Relaxed structures: Co3Be on amorphous ZrO2

The learned potential PET-MAD made the oxide and the electrode by melting and quenching. DFT then relaxed the atoms toward forces of 0.1 eV/Å.

A periodic stack of oxide and electrode (Be29Co88O84Zr42), relaxed in r2SCAN:
243
Lattice="10.5 0 0 0 10.5 0 0 0 24.899" pbc="T T T"
Zr 2.155 2.924 0.243
Zr 2.046 8.21 0.214
Zr 9.625 0.528 0.253
Zr 7.425 3.177 0.474
Zr 9.74 5.908 0.641
O 3.306 4.446 0.878
O 3.393 9.558 0.871
O 0.766 9.735 0.896
O 5.967 9.88 1.044
O 0.645 1.757 1.138
O 0.771 4.332 1.174
O 6.18 7.29 1.151
O 3.331 1.59 1.296
O 0.884 6.911 1.28
O 3.474 6.975 1.299
O 5.916 4.568 1.498
O 5.97 1.952 1.552
O 8.562 1.799 1.734
O 8.64 4.513 1.678
O 8.67 9.739 1.692
O 8.884 7.051 2.06
Zr 2.002 0.317 2.212
Zr 4.704 8.504 2.187
Zr 2.215 5.51 2.321
Zr 7.146 0.389 2.537
Zr 10.192 3.042 2.643
Zr 7.083 6.155 2.624
Zr 5.373 3.206 3.106
Zr 9.358 8.631 3.334
O 3.183 9.553 3.38
O 1.372 2.017 3.487
O 5.274 6.96 3.528
O 3.657 4.485 3.623
O 0.604 4.703 3.63
O 5.787 9.621 3.591
O 0.573 9.907 3.736
O 3.979 1.855 3.805
O 6.811 4.524 3.87
O 2.42 6.819 3.946
O 6.592 1.746 4.038
O 7.806 7.451 4.135
O 8.271 10.114 4.234
O 9.384 2.245 4.345
O 0.027 7.55 4.734
Zr 4.426 0.178 4.962
Zr 1.943 8.568 5.004
Zr 0.435 1.123 5.146
Zr 4.082 6.13 5.175
Zr 3.115 3.078 5.327
Zr 0.507 5.685 5.431
Zr 6.464 8.335 5.356
O 2.325 0.12 5.543
O 4.207 8.473 5.513
Zr 7.794 1.113 5.711
O 4.867 4.219 5.864
Zr 7.226 4.653 5.887
O 6.015 6.416 5.898
O 2.391 5.001 6.028
O 6.189 10.341 6.042
O 9.198 5.088 6.072
O 4.301 1.722 6.235
O 1.406 2.513 6.23
O 7.234 2.804 6.536
Co 9.936 8.032 6.638
O 9.603 0.949 6.667
Be 2.418 10.459 7.062
Co 2.28 6.639 7.205
Be 4.961 4.34 7.439
Be 8.961 6.013 7.419
Co 3.664 8.61 7.428
Co 7.749 8.111 7.647
Co 6.511 6.138 7.764
Co 9.107 9.953 7.816
Co 1.182 8.643 7.914
Co 4.201 1.152 8.005
Co 6.41 10.205 8.011
Co 2.785 4.494 8.12
Co 2.11 2.156 8.276
Be 0.49 6.5 8.274
Co 6.674 3.045 8.357
Co 10.277 1.424 8.586
Co 4.181 6.234 8.591
Co 5.605 8.136 8.625
Co 0.506 4.017 8.663
Be 7.819 4.916 8.885
Co 9.453 7.775 9.021
Co 2.2 10.292 9.108
Co 7.849 1.111 9.212
Be 4.341 9.861 9.158
Co 4.507 3.117 9.282
Co 8.995 3.156 9.551
Co 2.831 7.9 9.551
Be 0.009 9.751 9.581
Be 5.7 1.088 9.697
Co 5.806 5.01 9.747
Co 9.729 5.581 9.826
Co 1.764 5.739 9.946
Co 7.283 7.004 10.005
Co 8.202 9.369 10.025
Co 2.526 3.452 10.243
Co 3.617 1.14 10.467
Co 1.221 1.505 10.468
Co 0.536 7.694 10.564
Co 5.989 9.425 10.594
Co 6.583 2.929 10.682
Be 3.829 5.404 10.704
Co 4.927 7.322 10.66
Co 9.605 0.855 10.805
Co 0.4 3.935 11.07
Co 7.927 4.947 11.071
Co 3.738 9.352 11.243
Co 1.525 9.575 11.26
Co 7.31 0.639 11.505
Co 8.576 2.714 11.733
Co 9.061 7.044 11.72
Be 5.238 1.6 11.86
Co 4.543 3.66 11.899
Co 2.571 7.187 11.875
Co 5.951 5.746 12.005
Be 2.321 4.754 12.094
Be 0.565 6.008 12.059
Co 9.364 9.397 12.077
Be 7.03 8.123 12.181
Co 2.476 2.445 12.38
Co 0.175 2.289 12.539
Be 3.324 0.477 12.639
Be 7.067 3.984 12.782
Co 9.385 4.699 12.794
Co 5.504 10.229 12.829
Co 4.837 8.014 12.859
Co 0.843 0.221 12.977
Be 9.039 0.981 13.052
Co 3.994 5.851 13.113
Co 0.523 8.103 13.207
Be 7.733 6.033 13.284
Co 6.861 1.972 13.479
Co 2.673 9.014 13.532
Co 7.615 10.077 13.644
Co 0.868 4.005 13.789
Be 9.033 2.878 13.887
Be 1.95 6.088 13.857
Co 8.594 7.994 13.913
Co 4.56 1.921 14.011
Co 3.067 3.886 14.118
Co 5.377 4.132 14.147
Co 10.205 6.2 14.312
Be 5.863 6.295 14.371
Be 9.594 10.005 14.412
Co 2.492 1.107 14.617
Co 6.268 8.47 14.637
Be 4.28 10.124 14.551
Co 0.096 1.613 14.83
Co 7.648 4.086 14.909
Co 4.102 7.79 15.066
Co 1.054 9.762 15.123
Co 6.144 0.415 15.242
Co 8.286 1.425 15.408
Co 1.68 7.487 15.457
Co 9.876 4.103 15.6
Co 3.873 5.663 15.622
Co 8 6.328 15.569
Be 6.062 2.568 15.737
Be 1.579 2.928 15.726
Co 9.95 8.254 15.787
Co 1.659 5.113 15.962
Co 7.894 9.322 16.01
Co 3.035 9.535 16.136
Be 4.182 1.079 16.212
Co 3.792 3.228 16.189
Co 6.032 4.803 16.323
Co 5.851 7.099 16.621
Co 9.795 0.06 16.666
Co 1.595 0.845 16.732
Co 10.119 6.153 16.658
Co 5.203 9.467 16.822
Co 10.12 2.338 17.049
Be 8.234 4.476 17.11
Be 3.314 7.392 17.11
Be 7.219 0.587 17.216
Co 8.211 7.561 17.519
Be 4.407 4.752 17.625
Zr 2.212 2.876 18.438
O 10.064 6.826 18.457
O 2.834 7.61 18.543
O 2.096 0.86 18.556
O 7.035 1.134 18.598
O 8.396 4.364 18.714
O 0.022 2.912 18.875
O 1.841 4.882 18.942
O 6.88 7.122 18.996
Zr 2.917 9.625 19.001
O 4.568 5.047 19.118
O 5.03 9.868 19.052
Zr 8.533 2.28 19.283
Zr 10.376 5.02 19.446
Zr 6.577 5.164 19.374
O 3.635 2.462 19.859
O 1.033 9.432 19.909
Zr 5.407 1.348 19.959
Zr 3.121 6.181 19.961
O 8.364 9.17 19.992
Zr 10.045 8.089 20.054
O 6.654 3.064 20.164
Zr 6.329 8.656 20.215
O 9.146 6.321 20.837
O 1.275 6.765 20.827
O 4.503 7.617 20.838
O 9.094 1.402 21.041
O 6.531 0.038 21.12
O 3.258 10.003 21.114
O 0.271 4.226 21.234
O 6.438 5.452 21.407
O 1.417 1.772 21.474
O 2.958 4.829 21.487
O 4.998 2.057 21.835
Zr 1.262 10.293 21.805
Zr 3.109 2.825 21.94
O 10.079 8.944 21.973
Zr 8.428 10.135 21.992
O 8.364 3.828 22.14
O 7.219 8.195 22.198
Zr 6.307 3.544 22.353
Zr 10.063 2.72 22.48
Zr 1.319 5.589 22.502
Zr 8.128 6.078 22.554
Zr 3.919 8.512 22.589
O 10.361 0.663 23.222
O 2.149 9.283 23.328
O 1.461 3.606 23.36
O 4.54 4.203 23.356
O 10.062 5.612 23.531
O 5.119 9.826 23.502
O 2.574 6.847 23.565
O 3.228 1.727 23.739
O 5.2 7.25 23.704
O 6.355 2.115 23.988
O 8.036 10.148 23.998
O 6.967 4.817 24.052
O 9.138 2.567 24.346
O 8.318 7.146 24.359
Zr 6.774 8.504 24.386
Zr 4.824 0.915 24.772
Zr 4.875 5.529 24.791

A periodic stack of oxide and electrode (Be29Co88O84Zr42), relaxed in r2SCAN:
243
Lattice="10.5 0 0 0 10.5 0 0 0 25.3912" pbc="T T T"
Zr 7.504 1.527 0.191
Zr 3.369 10.407 0.295
Zr 3.403 3.184 0.71
O 5.065 6.441 0.748
O 6.391 10.231 0.731
O 7.011 3.48 0.756
Zr 9.48 6.55 0.981
O 4.001 8.644 0.962
O 1.519 2.426 1.112
O 10.402 4.877 1.079
O 7.498 7.925 1.109
O 9.369 2.325 1.216
O 1.604 10.222 1.271
O 1.247 7.345 1.411
O 4.141 1.4 1.625
O 9.779 10.049 1.714
Zr 3.119 6.887 1.905
O 3.501 4.715 2.054
O 7.387 1.266 2.34
O 8.034 5.474 2.251
Zr 7.819 9.57 2.274
Zr 0.442 1.661 2.555
Zr 7.896 3.381 2.629
Zr 0.721 8.811 2.82
O 9.465 7.606 2.889
O 2.823 8.455 3.217
Zr 5.381 1.095 3.287
O 5.915 3.086 3.392
O 6.178 9.704 3.508
O 1.995 2.662 3.687
O 9.685 2.901 3.653
O 0.896 0.123 3.846
O 2.165 6.047 3.821
Zr 3.206 4.382 4.067
Zr 8.364 6.318 4.1
O 8.719 9.889 4.277
O 3.726 0.496 4.461
O 7.84 4.342 4.573
O 4.946 5.288 4.743
O 7.051 7.455 5.038
O 0.782 8.324 4.982
Zr 3.063 9.167 5.082
O 6.418 1.272 5.184
O 9.931 5.684 5.23
O 4.057 2.96 5.444
Zr 2.362 1.779 5.522
Zr 6.09 3.446 5.53
Zr 6.963 9.854 5.488
Zr 9.69 3.569 5.597
Zr 10.284 10.196 5.687
O 0.111 1.726 5.807
O 1.699 4.252 5.791
Zr 1.301 6.446 5.828
O 5.051 8.977 5.798
O 3.268 7.176 5.925
Zr 5.358 6.772 6.125
O 1.841 10.354 6.184
O 8.056 3.014 6.707
O 8.603 9.794 6.779
O 6.315 5.068 6.86
Be 1.768 4.069 7.33
Be 4.764 9.334 7.299
Co 3.02 7.749 7.811
Co 10.075 5.651 7.949
Co 2.617 10.269 7.932
Be 8.554 3.764 8.026
Co 8.059 8.306 8.009
Co 4.761 1.071 8.079
Co 6.83 2.099 8.052
Co 7.593 5.917 8.124
Co 2.434 2.042 8.354
Co 5.307 4.36 8.411
Co 8.326 0.237 8.509
Co 0.821 7.738 8.654
Co 5.86 7.79 8.652
Be 6.219 9.979 8.721
Co 0.312 1.054 8.863
Co 0.352 3.466 8.929
Co 1.818 5.679 8.876
Co 4.13 6.265 9.169
Co 3.17 3.854 9.415
Co 4.098 9.141 9.378
Co 10.014 9.433 9.45
Co 8.882 2.233 9.579
Co 9.184 7.121 9.629
Co 7.029 3.72 9.83
Be 5.043 2.662 9.852
Co 9.188 4.8 10.032
Co 3.795 0.878 10.104
Co 1.781 9.984 10.091
Co 6.598 1.113 10.157
Co 6.877 6.297 10.221
Co 7.62 8.91 10.289
Be 1.631 1.995 10.416
Co 2.403 7.749 10.478
Be 0.629 6.316 10.643
Co 5.095 4.891 10.846
Co 8.787 0.321 10.906
Be 5.605 9.747 10.917
Co 1.257 4.21 10.964
Co 4.943 7.512 10.996
Co 2.953 5.666 11.28
Co 10.333 8.254 11.408
Co 9.915 2.939 11.549
Co 0.35 0.431 11.624
Co 3.455 2.991 11.742
Co 7.731 2.272 11.804
Co 3.653 9.408 11.793
Be 2.57 0.76 11.87
Be 5.755 3.112 11.872
Co 7.676 4.649 11.862
Co 8.345 6.964 11.91
Co 4.977 1.05 12.139
Be 6.694 8.353 12.187
Be 1.617 9.24 12.232
Co 10.002 5.354 12.298
Co 7.018 0.03 12.509
Co 1.394 2.413 12.627
Be 8.713 9.205 12.624
Co 6.134 6.322 12.66
Co 1.338 7.057 12.864
Co 3.798 7.024 13.034
Co 9.345 1.144 13.226
Co 4.228 4.705 13.201
Co 1.724 4.781 13.252
Co 5.146 9.084 13.51
Be 6.366 4.215 13.603
Be 4.773 2.584 13.732
Co 8.758 3.623 13.664
Be 1.28 0.554 13.787
Co 3.365 0.844 13.84
Co 9.557 7.346 13.832
Co 0.109 9.3 13.758
Co 6.899 2.083 13.915
Co 2.607 8.685 14.117
Be 5.54 0.542 14.351
Be 10.27 5.347 14.437
Co 7.953 5.67 14.351
Co 7.373 8.102 14.35
Co 0.255 2.813 14.501
Co 2.811 3.167 14.508
Co 7.968 10.39 14.703
Co 5.629 6.015 14.81
Co 2.977 6.005 15.104
Be 4.511 7.829 15.206
Co 10.292 0.591 15.346
Be 8.669 2.116 15.304
Co 0.877 7.209 15.344
Be 7.242 3.596 15.477
Co 5.082 3.948 15.496
Be 9.681 8.909 15.697
Be 1.354 9.578 15.711
Co 3.755 9.979 15.652
Co 1.177 4.501 15.795
Co 4.335 1.777 15.949
Co 6.048 9.515 15.866
Co 1.935 1.434 16.015
Co 9.277 4.295 16.105
Co 8.982 6.727 16.131
Co 6.651 1.347 16.288
Be 2.723 7.988 16.365
Co 6.506 7.224 16.523
Be 8.694 0.579 16.693
Be 10.313 2.37 16.724
Co 3.168 3.934 16.724
Co 7.951 8.981 16.946
Co 7.045 5.035 17.031
Co 4.51 6.038 16.978
Be 1.862 6.061 17.269
Co 4.59 8.393 17.399
Co 8.036 2.789 17.461
Be 5.441 3.101 17.549
Co 0.285 0.268 17.578
Co 2.596 10.034 17.598
Co 4.992 0.252 17.679
Be 1.22 3.722 17.791
Co 2.953 1.936 18.013
O 1.583 6.521 18.712
O 7.633 8.83 18.814
O 9.154 5.806 18.909
O 4.843 3.252 18.967
Zr 7.625 0.29 19.128
O 1.055 3.999 19.248
O 8.275 2.343 19.334
O 9.968 0.295 19.401
O 2.056 9.518 19.36
O 5.624 0.402 19.52
Zr 3.132 7.577 19.526
Zr 7.964 7.124 19.793
Zr 10.313 2.447 19.852
O 2.487 1.968 20.037
Zr 6.653 3.492 20.001
Zr 3.611 0.236 20.144
O 9.816 7.948 20.124
Zr 0.206 5.93 20.179
O 4.154 5.978 20.221
Zr 3.17 3.943 20.389
O 6.937 5.372 20.441
Zr 0.35 9.503 20.796
O 9.701 4.076 20.915
O 4.198 8.821 21.083
O 1.647 7.751 21.166
O 7.584 0.066 21.294
O 1.798 5.144 21.287
O 5.031 3.863 21.385
O 6.643 7.799 21.414
O 10.47 1.477 21.679
O 7.538 2.727 21.75
O 2.123 10.26 21.758
O 4.581 0.965 21.924
Zr 5.548 6.074 21.928
O 8.975 6.401 21.922
Zr 5.866 9.72 22.165
O 2.906 3.2 22.427
Zr 8.652 4.358 22.638
Zr 8.698 0.995 22.74
O 9.826 9.49 22.659
Zr 2.777 8.366 22.84
Zr 2.044 1.395 22.92
O 3.81 6.442 22.878
Zr 5.136 2.677 23.074
O 6.545 4.6 23.177
Zr 2.002 5.317 23.292
O 0.081 4.543 23.448
Zr 8.453 7.691 23.406
O 7.165 9.232 23.649
O 6.517 1.377 23.793
O 4.529 9.276 23.825
O 6.35 6.943 23.879
O 1.579 7.15 23.855
O 8.794 2.801 24.032
O 2.018 9.844 24.186
O 0.606 1.448 24.257
O 3.537 1.61 24.423
O 8.847 0.323 24.714
O 8.427 5.832 24.675
O 4.801 3.865 24.775
O 2.12 4.188 24.93
O 9.746 8.097 24.959
Zr 0.123 9.936 25.067
Zr 0.085 3.369 25.177
Zr 6.366 5.219 25.183
Zr 5.824 8.365 25.321

A periodic stack of oxide and electrode (Be29Co88O84Zr42), relaxed in r2SCAN:
243
Lattice="10.5 0 0 0 10.5 0 0 0 25.0135" pbc="T T T"
O 3.556 3.189 0.071
Zr 1.885 5.634 0.107
Zr 1.728 2.019 0.161
O 8.747 4.485 0.154
Zr 6.53 6.508 0.207
Zr 7.633 2.69 0.252
O 4.557 6.97 0.549
O 5.748 1.871 0.663
O 8.014 0.625 0.98
O 6.303 4.39 1.032
O 2.099 7.578 0.983
O 6.789 8.716 1.024
O 3.098 0.862 1.187
O 8.265 6.645 1.371
Zr 5.861 0.044 1.629
O 9.436 9.097 1.642
Zr 4.747 3.41 1.771
Zr 9.929 0.724 1.919
O 0.506 5.608 1.859
O 0.843 2.393 1.956
O 3.076 5.027 1.999
O 8.604 2.759 2.14
Zr 9.061 4.927 2.147
O 4.185 9.18 2.162
Zr 0.605 7.986 2.409
Zr 3.959 7.082 2.586
O 1.126 9.961 2.6
O 6.031 6.741 2.705
Zr 7.662 8.063 2.819
O 5.083 1.597 2.903
Zr 2.943 0.401 3.185
Zr 1.582 3.994 3.225
O 6.93 9.96 3.284
O 2.182 7.596 3.626
O 5.103 4.109 3.676
O 7.712 4.642 3.743
O 9.487 7.394 3.66
O 2.879 2.442 3.78
O 10.163 4.043 3.758
O 9.591 0.98 3.877
Zr 8.578 2.753 4.276
O 4.336 6.559 4.56
O 4.377 0.115 4.732
Zr 6.188 5.623 4.73
Zr 4.925 2.45 4.863
O 7.018 7.9 4.87
O 6.878 1.659 5.05
O 1.924 4.83 5.013
O 1.793 0.123 5.118
Zr 6.711 10.022 5.322
Zr 2.565 6.811 5.563
O 8.813 9.688 5.619
O 0.573 7.32 5.824
Zr 9.045 7.569 5.804
Zr 10.444 0.504 5.851
O 9.789 2.448 5.881
O 5.65 4.155 6.12
O 7.916 5.845 6.087
Be 1.446 4.551 6.425
O 3.336 8.409 6.637
Zr 3.261 10.431 6.562
O 4.352 1.788 6.748
O 5.485 10.102 6.948
Be 8.727 5.077 7.139
Be 0.579 6.656 7.223
Be 10.293 2.921 7.255
Be 5.476 1.05 7.632
Co 8.728 9.522 7.611
Co 4.592 5.111 7.675
Co 6.83 6.717 7.75
Co 6.679 4.151 7.877
Be 3.548 7.571 7.896
Co 2.401 5.658 7.993
Co 1.836 3.443 8.229
Co 1.208 1.182 8.267
Co 10.442 4.888 8.376
Co 6.622 9.379 8.403
Co 9.461 0.992 8.518
Co 3.428 1.856 8.517
Co 9.662 7.647 8.58
Be 0.436 9.604 8.572
Co 8.509 3.164 8.682
Co 7.175 1.094 9.193
Be 8.326 5.418 9.169
Be 1.348 7.143 9.168
Co 5.554 2.778 9.293
Be 10.483 2.668 9.391
Be 5.353 7.827 9.446
Co 4.763 0.009 9.671
Co 3.677 4.177 9.736
Co 3.651 6.542 9.719
Co 7.671 7.608 9.675
Co 5.916 5.467 9.767
Be 2.793 8.514 9.934
Co 2.412 0.099 9.988
Be 1.558 5.024 9.974
Co 8.855 9.913 10.12
Be 0.334 0.69 10.401
Co 1.807 2.799 10.479
Co 10.183 6.489 10.516
Co 9.727 4.202 10.619
Co 0.513 8.758 10.551
Co 7.328 3.605 10.66
Co 3.861 1.927 10.832
Co 6.558 9.438 10.762
Co 8.786 1.747 10.954
Co 6.154 1.267 11.264
Co 8.094 5.79 11.266
Co 1.957 6.708 11.389
Co 5.17 3.661 11.525
Co 6.292 7.092 11.499
Co 4.341 8.249 11.471
Co 8.748 8.187 11.71
Be 0.885 4.693 11.931
Co 4.229 5.76 11.887
Be 2.062 1.046 12.049
Co 0.254 2.413 12.028
Co 4.279 10.456 12.043
Co 2.23 9.233 12.091
Co 2.838 3.919 12.421
Co 10.183 10.299 12.353
Co 7.906 0.171 12.612
Co 8.682 3.946 12.702
Be 6.604 5.011 12.688
Co 9.896 5.958 12.833
Co 0.518 7.939 12.855
Co 6.725 2.574 12.979
Be 3.12 7.398 13.043
Co 6.483 8.949 13.015
Co 4.222 2.08 13.202
Co 7.758 6.781 13.484
Co 9.045 1.923 13.609
Co 5.33 6.879 13.589
Be 2.164 2.302 13.808
Co 1.57 5.819 13.813
Be 0.597 1.099 13.911
Co 0.397 3.722 13.918
Co 4.971 4.299 13.852
Co 2.603 0.042 13.996
Co 5.67 0.494 13.963
Co 8.931 8.683 13.973
Co 4.364 9.009 14.098
Be 3.617 5.894 14.368
Be 0.435 9.463 14.411
Be 7.311 3.795 14.621
Co 9.004 5.125 14.802
Co 2.183 8.193 14.757
Co 2.83 3.937 14.984
Be 7.57 10.011 14.977
Be 6.468 8.113 15.086
Co 7.384 1.641 15.157
Co 6.575 5.751 15.244
Co 0.035 7.056 15.189
Be 9.596 0.635 15.31
Co 5.36 2.616 15.309
Co 3.481 1.342 15.618
Co 1.004 2.402 15.79
Co 9.224 2.95 15.848
Co 8.327 7.121 15.911
Co 4.49 7.396 15.867
Co 1.311 0.038 16.024
Co 0.488 4.848 16.036
Co 5.534 10.051 16.11
Co 4.609 4.992 16.225
Co 2.393 6.348 16.158
Co 9.518 9.208 16.21
Co 3.278 9.333 16.536
Co 6.71 3.883 16.734
Be 8.109 0.506 16.827
Co 1.056 8.339 16.88
Co 7.354 8.853 16.956
Co 8.731 5.14 17.135
Be 6.209 6.636 17.18
Co 4.363 2.865 17.343
Co 2.425 4.167 17.273
Co 10.365 1.012 17.499
Co 2.191 1.726 17.618
Co 4.117 0.535 17.812
Be 0.236 3.316 17.762
O 8.068 0.747 18.304
O 7.633 3.759 18.476
Zr 0.604 5.966 18.53
O 5.843 6.798 18.685
O 0.782 7.978 18.727
O 2.561 5.462 18.797
O 7.475 8.762 18.874
Zr 5.296 8.888 18.947
Zr 6.673 2.056 18.995
O 8.995 6.04 18.992
Zr 4.515 5.213 19.086
O 0.055 3.914 19.208
O 0.167 0.211 19.264
O 4.801 3.208 19.268
Zr 1.936 9.526 19.333
O 5.183 0.446 19.434
Zr 8.822 10.08 19.894
O 3.568 8.354 20.014
Zr 8.71 4.256 20.196
Zr 7.575 7.083 20.185
Zr 0.611 2.048 20.278
O 8.844 2.16 20.25
O 2.407 3.087 20.479
O 6.708 5.227 20.48
Zr 4.011 1.725 20.687
O 2.204 0.58 20.863
O 6.046 8.203 20.936
O 9.058 8.319 20.89
O 6.306 2.432 20.96
O 7.338 0.04 21.079
O 4.078 5.521 21.153
O 1.284 8.72 21.308
O 1.46 6.153 21.355
O 9.148 5.875 21.661
O 10.059 0.673 21.766
O 0.302 3.565 21.806
Zr 3.119 7.438 21.842
O 8.069 3.809 22.13
Zr 5.889 4.281 22.124
Zr 2.267 4.357 22.064
O 4.805 0.495 22.202
Zr 8.018 1.69 22.2
Zr 10.401 7.367 22.189
O 4.071 3.137 22.375
Zr 6.125 9.399 22.57
Zr 1.058 10.294 22.833
O 4.586 8.097 23.113
Zr 9.676 4.401 23.356
O 7.527 0.117 23.536
O 2.493 1.123 23.495
O 6.394 2.624 23.479
O 6.276 5.513 23.546
O 2.922 5.871 23.468
O 2.213 8.661 23.517
O 10.036 8.929 23.484
O 7.333 7.982 23.735
Zr 4.573 1.663 23.935
O 9.086 2.37 23.891
O 0.179 6.183 23.922
O 1.18 3.853 24.209
O 5.036 10.172 24.642
Zr 8.481 9.334 24.741
Zr 3.657 8.688 24.88
O 0.317 0.542 24.961

A periodic stack of oxide and electrode (Be29Co88O84Zr42), relaxed in r2SCAN:
243
Lattice="10.5 0 0 0 10.5 0 0 0 25.1188" pbc="T T T"
O 4.447 2.452 0.039
Zr 9.025 8.943 0.24
Zr 6.958 5.679 0.336
Zr 3.613 7.394 0.38
O 4.892 9.017 0.424
Zr 9.874 3.892 0.565
O 8.492 2.205 0.663
O 1.168 2.674 0.811
O 2.601 0.543 0.873
Zr 6.335 2.299 1.008
O 7.429 7.695 1.004
O 1.871 8.204 1.03
O 0.803 5.176 1.072
O 5.169 6.318 1.178
O 10.479 10.393 1.163
O 9.898 7.728 1.607
O 5.251 0.731 1.668
O 7.932 10.122 1.712
O 6.279 4.243 1.831
O 8.508 5.245 1.774
O 3.276 3.97 1.887
Zr 6.059 9.419 2.105
Zr 1.79 9.842 2.268
Zr 9.278 1.124 2.429
Zr 0.986 6.64 2.379
O 3.132 6.779 2.618
O 9.821 3.176 2.678
Zr 4.553 5.175 2.826
Zr 1.68 3.016 2.886
Zr 8.318 7.161 2.876
O 7.335 2.034 3.002
O 3.64 9.527 3.213
O 0.859 1.027 3.258
Zr 7.803 4.037 3.358
O 6.2 7.791 3.387
O 1.524 4.769 3.838
O 10.077 6.491 3.814
O 1.262 8.494 3.775
O 3.188 2.068 3.863
O 5.653 3.928 4.089
O 6.106 10.345 4.093
O 8.608 8.581 4.244
O 7.633 5.776 4.332
O 9.125 0.813 4.4
Zr 3.204 7.741 4.519
Zr 4.092 0.526 4.673
O 3.934 5.757 4.806
Zr 7.258 1.359 5.095
Zr 6.698 8.515 5.299
Zr 0.496 0.828 5.404
O 7.962 3.372 5.401
Zr 10.092 7.708 5.484
O 4.619 8.784 5.557
O 2.401 0.05 5.686
O 0.663 2.879 5.682
O 1.669 7.031 5.73
O 5.315 1.848 5.831
Zr 4.901 4.012 5.904
Zr 1.449 4.897 5.867
O 10.038 5.604 6.218
O 10.111 9.668 6.251
O 7.402 10.146 6.273
O 8.135 7.389 6.376
O 3.018 3.713 6.537
Zr 7.974 5.265 6.475
O 5.892 5.608 6.653
Be 8.791 10.24 6.942
Co 8.714 2.604 7.044
Be 0.416 2.729 7.242
Co 2.109 7.815 7.426
Co 4.434 8.603 7.47
Co 2.361 10.299 7.683
Co 5.774 2.042 7.872
Be 3.124 3.018 7.897
Co 7.187 7.683 8.026
Co 0.009 0.684 8.057
Co 9.968 4.823 8.076
Be 5.544 5.817 8.164
Co 6.542 9.925 8.42
Co 8.031 1.186 8.654
Co 7.372 3.643 8.846
Co 1.183 6.374 8.849
Be 3.411 6.586 8.809
Co 4.393 10.482 8.938
Co 8.985 9.452 9.056
Co 9.682 2.864 9.199
Be 5.093 3.676 9.241
Co 9.227 6.9 9.177
Co 0.572 8.641 9.172
Co 1.417 2.455 9.321
Co 5.242 7.756 9.389
Co 2.946 8.705 9.43
Co 2.852 4.455 9.607
Co 3.664 1.963 9.689
Co 7.102 5.952 9.685
Co 1.68 0.213 9.934
Co 5.952 1.564 10.145
Co 0.569 4.636 10.175
Co 7.386 8.361 10.173
Co 9.942 0.743 10.269
Co 4.651 5.635 10.415
Be 7.672 0.041 10.6
Co 8.06 2.318 10.728
Co 8.848 4.695 10.69
Be 2.254 6.375 10.785
Co 5.56 9.707 10.835
Co 0.057 6.917 11.011
Co 6.582 4.143 11.153
Be 3.412 10.101 11.217
Co 4.32 3.476 11.441
Co 1.556 8.811 11.409
Co 9.59 9.085 11.373
Be 8.342 6.935 11.461
Co 3.808 7.821 11.469
Co 2.29 1.855 11.563
Co 5.99 7.126 11.607
Co 10.412 2.718 11.747
Co 1.942 4.061 11.897
Be 8.915 0.924 12.147
Co 4.58 1.235 12.065
Co 0.565 0.415 12.363
Co 7.447 9.069 12.445
Co 6.812 0.829 12.596
Co 10.324 5.121 12.606
Co 3.436 5.626 12.601
Co 8.326 3.056 12.814
Co 1.397 6.895 12.872
Co 5.606 5.14 13.039
Co 8.029 5.334 12.983
Co 5.056 9.449 13.06
Co 2.712 0.24 13.228
Co 5.971 2.9 13.256
Co 9.472 7.421 13.262
Be 2.833 8.556 13.359
Be 0.743 9.033 13.483
Co 3.557 3.016 13.61
Co 6.902 7.165 13.627
Co 9.212 9.977 13.619
Co 4.554 7.289 13.798
Co 1.294 2.333 13.903
Be 9.783 1.538 13.999
Co 1.675 4.607 14.165
Co 4.97 1.114 14.445
Co 9.802 3.777 14.499
Be 2.618 6.615 14.521
Be 8.048 8.515 14.651
Co 7.701 1.699 14.758
Co 7.418 4.111 14.819
Co 6.737 10.122 14.828
Co 3.949 5.01 14.93
Be 0.254 6.185 14.896
Co 0.761 0.192 15.13
Be 2.802 1.212 15.094
Co 3.902 9.573 15.098
Co 5.919 5.953 15.312
Co 10.017 8.52 15.27
Co 8.386 6.421 15.386
Be 5.894 8.244 15.358
Co 1.751 8.306 15.463
Co 5.357 3.269 15.661
Be 9.004 10.443 15.684
Be 2.927 3.336 15.837
Co 3.962 7.345 16.168
Co 9.861 1.919 16.273
Co 2.075 5.641 16.347
Be 6.099 1.284 16.366
Co 0.802 3.792 16.436
Co 9.197 4.588 16.594
Be 2.472 10.07 16.577
Be 7.788 2.713 16.655
Co 3.98 1.334 16.767
Co 7.919 8.565 16.78
Co 1.619 1.673 16.917
Co 10.262 7.109 16.914
Co 6.783 4.754 16.956
Co 5.35 9.718 16.958
Be 4.294 5.288 17.187
Be 0.159 9.465 17.242
Co 7.731 0.37 17.283
Co 6.076 7.154 17.266
Be 1.96 7.557 17.407
Be 8.371 6.496 17.73
Be 0.484 5.51 17.95
O 3.165 2.179 18.39
O 7.807 5.245 18.531
O 3.905 5.163 18.759
O 2.318 8.003 18.802
O 4.716 9.292 18.779
O 0.166 9.736 18.786
Zr 10.078 1.261 18.852
Zr 2.208 3.813 19.064
O 8.211 0.273 19.151
O 6.033 7.045 19.205
Zr 4.3 0.761 19.39
Zr 6.695 9.091 19.421
Zr 5.911 4.822 19.465
O 0.664 5.297 19.452
O 8.82 2.874 19.6
Zr 4.032 7.297 19.619
Zr 0.585 7.915 19.825
O 5.616 2.831 19.853
Zr 9.16 4.919 20.027
O 0.887 2.373 20.107
O 5.978 0.27 20.424
Zr 7.317 1.779 20.451
O 2.982 0.189 20.707
O 7.303 4.977 21.015
O 2.465 4.206 21.083
O 9.69 6.867 21.119
O 4.732 8.424 21.114
O 4.777 5.687 21.175
O 2.319 7.265 21.197
O 7.451 8.521 21.282
O 0.543 9.226 21.416
O 8.581 0.654 21.792
O 9.814 4.255 21.814
Zr 1.015 3.156 22.012
Zr 2.891 9.256 22.061
Zr 9.16 9.197 22.23
O 7.113 2.66 22.278
Zr 3.179 5.771 22.498
Zr 6.116 4.454 22.649
Zr 5.94 8.356 22.811
Zr 10.102 6 22.977
O 4.75 10.04 23.015
O 4.208 4.111 23.162
O 1.308 4.968 23.229
O 3.809 7.639 23.396
O 2.171 2.267 23.486
Zr 8.216 1.595 23.62
O 6.347 6.364 23.56
O 9.93 7.873 23.74
O 2.218 10.121 23.725
O 10.12 2.576 23.826
O 7.589 9.067 23.768
O 9.682 10.49 23.947
O 8.955 5.261 24.39
O 6.506 1.025 24.513
O 6.732 3.863 24.512
Zr 0.966 0.929 24.608
O 3.087 5.666 24.716
Zr 4.32 0.411 24.783
Zr 2.925 3.674 24.895
